Relaxed crystal structures

YAl4N5 (Cmmm), relaxed in r2SCAN:
{"group": "Cmmm", "cell": {"a": 4.059, "b": 15.841, "c": 3.199}, "sites": [["Y", "2a", 0, 0, 0], ["Al", "4i", 0, 0.1924, 0], ["Al", "4j", 0, 0.3791, 0.5], ["N", "2c", 0.5, 0, 0.5], ["N", "4i", 0, 0.3122, 0], ["N", "4j", 0, 0.1252, 0.5]]}

YAl4N5 (Pmn21), relaxed in r2SCAN:
{"group": "Pmn2_1", "cell": {"a": 3.183, "b": 14.246, "c": 5.035}, "sites": [["Y", "2a", 0, 0.0646, 0.9], ["N", "2a", 0, 0.0755, 0.3639], ["Al", "2a", 0, 0.8452, -0.0664], ["N", "2a", 0, 0.8377, 0.3019], ["Al", "2a", 0, 0.7165, 0.4263], ["N", "2a", 0, 0.7205, 0.8072], ["Al", "2a", 0, 0.3421, 0.4293], ["N", "2a", 0, 0.3454, 0.8088], ["Al", "2a", 0, 0.4706, -0.0717], ["N", "2a", 0, 0.4681, 0.3092]]}

YAl4N5 (Pmn21), relaxed in r2SCAN:
{"group": "Pmn2_1", "cell": {"a": 3.192, "b": 56.842, "c": 4.975}, "sites": [["Y", "2a", 0, 0.9846, 0.885], ["N", "2a", 0, 0.985, 0.3704], ["Y", "2a", 0, 0.0467, 0.885], ["N", "2a", 0, 0.0472, 0.3711], ["Y", "2a", 0, 0.9228, 0.8896], ["N", "2a", 0, 0.9237, 0.3647], ["Y", "2a", 0, 0.109, 0.8923], ["N", "2a", 0, 0.111, 0.3639], ["Al", "2a", 0, 0.8682, 0.9293], ["N", "2a", 0, 0.866, 0.298], ["Al", "2a", 0, 0.8357, 0.4197], ["N", "2a", 0, 0.8368, 0.8034], ["Al", "2a", 0, 0.179, 0.4237], ["N", "2a", 0, 0.1798, 0.8053], ["Al", "2a", 0, 0.2111, 0.9222], ["N", "2a", 0, 0.2108, 0.3059], ["Al", "2a", 0, 0.7738, 0.923], ["N", "2a", 0, 0.7737, 0.306], ["Al", "2a", 0, 0.7421, 0.4228], ["N", "2a", 0, 0.7421, 0.8061], ["Al", "2a", 0, 0.2732, 0.423], ["N", "2a", 0, 0.2731, 0.8061], ["Al", "2a", 0, 0.3047, 0.9229], ["N", "2a", 0, 0.3049, 0.3061], ["Al", "2a", 0, 0.6799, 0.923], ["N", "2a", 0, 0.6801, 0.3061], ["Al", "2a", 0, 0.6484, 0.423], ["N", "2a", 0, 0.6482, 0.8062], ["Al", "2a", 0, 0.367, 0.423], ["N", "2a", 0, 0.3668, 0.8062], ["Al", "2a", 0, 0.3985, 0.923], ["N", "2a", 0, 0.3987, 0.3062], ["Al", "2a", 0, 0.5861, 0.923], ["N", "2a", 0, 0.5863, 0.3062], ["Al", "2a", 0, 0.5546, 0.423], ["N", "2a", 0, 0.5544, 0.8062], ["Al", "2a", 0, 0.4608, 0.423], ["N", "2a", 0, 0.4606, 0.8062], ["Al", "2a", 0, 0.4923, 0.923], ["N", "2a", 0, 0.4925, 0.3062]]}

YAl4N5 (Cmc21), relaxed in r2SCAN:
{"group": "Cmc2_1", "cell": {"a": 3.222, "b": 28.807, "c": 4.988}, "sites": [["Al", "4a", 0, 0.03, -0.0048], ["N", "4a", 0, 0.0326, 0.3782], ["Al", "4a", 0, 0.5622, 0.4957], ["N", "4a", 0, 0.559, 0.8781], ["Al", "4a", 0, 0.6211, -0.0043], ["N", "4a", 0, 0.6255, 0.377], ["Al", "4a", 0, 0.1551, 0.5], ["N", "4a", 0, 0.1491, 0.8765], ["Y", "4a", 0, 0.2252, 0.9791], ["N", "4a", 0, 0.222, 0.4472]]}

YAl4N5 (Pca21), relaxed in r2SCAN:
{"group": "Pca2_1", "cell": {"a": 5.367, "b": 34.292, "c": 4.975}, "sites": [["Y", "4a", 0.0272, 0.0346, 0.94], ["N", "4a", 0.0344, 0.0338, 0.4303], ["Y", "4a", 0.5316, 0.1026, 0.9434], ["N", "4a", 0.5297, 0.1046, 0.4279], ["Al", "4a", 0.0803, 0.1598, -0.0193], ["N", "4a", 0.0936, 0.1625, 0.3557], ["Al", "4a", 0.5803, 0.2056, -0.021], ["N", "4a", 0.5877, 0.2046, 0.3595], ["Al", "4a", 0.0825, 0.2503, -0.0207], ["N", "4a", 0.0839, 0.251, 0.3609], ["Al", "4a", 0.5829, 0.2961, -0.0206], ["N", "4a", 0.5834, 0.2958, 0.3611], ["Al", "4a", 0.0831, 0.3412, -0.0206], ["N", "4a", 0.0831, 0.3414, 0.361], ["Al", "4a", 0.5832, 0.3867, -0.0206], ["N", "4a", 0.583, 0.3866, 0.361], ["Al", "4a", 0.0832, 0.432, -0.0206], ["N", "4a", 0.083, 0.432, 0.361], ["Al", "4a", 0.5832, 0.4773, -0.0206], ["N", "4a", 0.583, 0.4773, 0.361]]}

YAl4N5 (P21), relaxed in r2SCAN:
{"group": "P2_1", "cell": {"a": 5.592, "b": 5.117, "c": 8.581, "beta": 108.63}, "sites": [["Y", "2a", 0.9348, 0.945, 0.1991], ["N", "2a", 0.9419, 0.4094, 0.194], ["Al", "2a", 0.3434, -0.0341, 0.0031], ["N", "2a", 0.3686, 0.3292, 0.0316], ["Al", "2a", 0.7043, -0.0347, 0.7876], ["N", "2a", 0.6747, 0.3339, 0.7942], ["Al", "2a", 0.5442, -0.0424, 0.4097], ["N", "2a", 0.5464, 0.3342, 0.406], ["Al", "2a", 0.1342, -0.0362, 0.6016], ["N", "2a", 0.1338, 0.3265, 0.5678]]}

YAl4N5 (Cmc21), relaxed in r2SCAN:
{"group": "Cmc2_1", "cell": {"a": 16.613, "b": 5.528, "c": 5.059}, "sites": [["Y", "4a", 0, 0.3006, 0.968], ["N", "4a", 0, 0.2813, 0.4387], ["Al", "8b", 0.1111, 0.8361, -0.0057], ["N", "8b", 0.1194, 0.8493, 0.363], ["Al", "8b", 0.2059, 0.331, -0.0106], ["N", "8b", 0.2006, 0.3424, 0.368]]}

YAl4N5 (P21), relaxed in r2SCAN:
{"group": "P2_1", "cell": {"a": 5.376, "b": 4.979, "c": 34.252, "beta": 90.03}, "sites": [["Y", "2a", 0.7784, 0.96, 0.9988], ["N", "2a", 0.7852, 0.4504, 1], ["Y", "2a", 0.2842, 0.9622, 0.0692], ["N", "2a", 0.2767, 0.4444, 0.0735], ["Y", "2a", 0.7235, 0.4629, 0.0684], ["N", "2a", 0.7147, 0.9504, 0.0656], ["Y", "2a", 0.8087, 0.9724, 0.1321], ["N", "2a", 0.8332, 0.4443, 0.1336], ["Al", "2a", 0.1847, 0.5053, 0.1311], ["N", "2a", 0.219, 0.8841, 0.1333], ["Al", "2a", 0.3279, -0.002, 0.1826], ["N", "2a", 0.3302, 0.3784, 0.1791], ["Al", "2a", 0.6636, 0.4999, 0.1826], ["N", "2a", 0.6484, 0.8718, 0.1883], ["Al", "2a", 0.8283, -0.0023, 0.2299], ["N", "2a", 0.8319, 0.3771, 0.2275], ["Al", "2a", 0.1646, 0.4978, 0.2261], ["N", "2a", 0.1591, 0.8793, 0.2276], ["Al", "2a", 0.3305, -0.003, 0.273], ["N", "2a", 0.3309, 0.3795, 0.2719], ["Al", "2a", 0.665, 0.4983, 0.2731], ["N", "2a", 0.663, 0.8787, 0.2748], ["Al", "2a", 0.8317, -0.002, 0.3193], ["N", "2a", 0.832, 0.3792, 0.3185], ["Al", "2a", 0.1655, 0.4976, 0.3179], ["N", "2a", 0.165, 0.8794, 0.3185], ["Al", "2a", 0.3324, -0.0024, 0.3638], ["N", "2a", 0.3322, 0.3794, 0.3635], ["Al", "2a", 0.6659, 0.498, 0.3639], ["N", "2a", 0.6655, 0.8792, 0.3644], ["Al", "2a", 0.8328, -0.0022, 0.4095], ["N", "2a", 0.8327, 0.3793, 0.4093], ["Al", "2a", 0.1662, 0.4978, 0.409], ["N", "2a", 0.1662, 0.8794, 0.4092], ["Al", "2a", 0.333, -0.0022, 0.4546], ["N", "2a", 0.3329, 0.3794, 0.4544], ["Al", "2a", 0.6665, 0.4978, 0.4546], ["N", "2a", 0.6665, 0.8793, 0.4548], ["Al", "2a", 0.8333, -0.0022, 0.5002], ["N", "2a", 0.8332, 0.3793, 0.5]]}

YAl4N5 (Pca21), relaxed in r2SCAN+rVV10:
{"group": "Pca2_1", "cell": {"a": 5.356, "b": 34.271, "c": 4.967}, "sites": [["Y", "4a", 0.0263, 0.0345, 0.94], ["N", "4a", 0.0334, 0.0337, 0.4306], ["Y", "4a", 0.531, 0.1025, 0.9435], ["N", "4a", 0.5291, 0.1045, 0.4282], ["Al", "4a", 0.0799, 0.1597, -0.0194], ["N", "4a", 0.0933, 0.1625, 0.356], ["Al", "4a", 0.5803, 0.2056, -0.0208], ["N", "4a", 0.5876, 0.2046, 0.3597], ["Al", "4a", 0.0824, 0.2503, -0.0205], ["N", "4a", 0.0838, 0.251, 0.3611], ["Al", "4a", 0.5828, 0.2961, -0.0204], ["N", "4a", 0.5832, 0.2958, 0.3613], ["Al", "4a", 0.0831, 0.3412, -0.0204], ["N", "4a", 0.083, 0.3414, 0.3613], ["Al", "4a", 0.5831, 0.3867, -0.0204], ["N", "4a", 0.5829, 0.3866, 0.3613], ["Al", "4a", 0.0832, 0.432, -0.0204], ["N", "4a", 0.0829, 0.432, 0.3613], ["Al", "4a", 0.5832, 0.4773, -0.0204], ["N", "4a", 0.5828, 0.4773, 0.3613]]}
